Relaxed crystal structures

ZnWO4 (P2/c), relaxed in PBE:
{"group": "P2/c", "cell": {"a": 4.734, "b": 5.827, "c": 4.956, "beta": 90.93}, "sites": [["Zn", "2e", 0, 0.1831, 0.25], ["W", "2f", 0.5, 0.6812, 0.25], ["O", "4g", 0.2447, 0.1275, 0.5964], ["O", "4g", 0.285, 0.3944, 0.0623]]}

ZnWO4 (F-43m), relaxed in PBE:
{"group": "F-43m", "cell": {"a": 8.595}, "sites": [["Zn", "4a", 0, 0, 0], ["W", "4c", 0.25, 0.25, 0.25], ["O", "16e", 0.1302, 0.1302, 0.1302]]}

ZnWO4 (P63mc), relaxed in PBE:
{"group": "P6_3mc", "cell": {"a": 6.079, "c": 9.923}, "sites": [["Zn", "2b", "1/3", "2/3", 0], ["W", "2b", "1/3", "2/3", 0.3751], ["O", "2b", "1/3", "2/3", 0.1954], ["O", "6c", 0.507, 0.493, 0.9348]]}

ZnB2O4 (P21212), relaxed in PBE:
{"group": "P2_12_12", "cell": {"a": 4.352, "b": 4.757, "c": 8.792}, "sites": [["Zn", "2a", 0, 0, 0.0278], ["B", "4c", 0.0717, 0.7492, 0.7333], ["O", "2a", 0, 0, 0.6629], ["O", "2b", 0, 0.5, 0.661], ["O", "4c", 0.2124, 0.753, 0.8744]]}

ZnMoO4 (P63mc), relaxed in PBE:
{"group": "P6_3mc", "cell": {"a": 6.057, "c": 9.89}, "sites": [["Zn", "2b", "1/3", "2/3", 0], ["Mo", "2b", "1/3", "2/3", 0.375], ["O", "2b", "1/3", "2/3", 0.196], ["O", "6c", 0.5076, 0.4924, 0.9346]]}

ZnWO4 (P6422), relaxed in PBE:
{"group": "P6_422", "cell": {"a": 5.88, "c": 12.976}, "sites": [["Zn", "3c", 0.5, 0, 0], ["W", "3d", 0.5, 0, 0.5], ["O", "12k", 0.2231, 0.4249, 0.246]]}
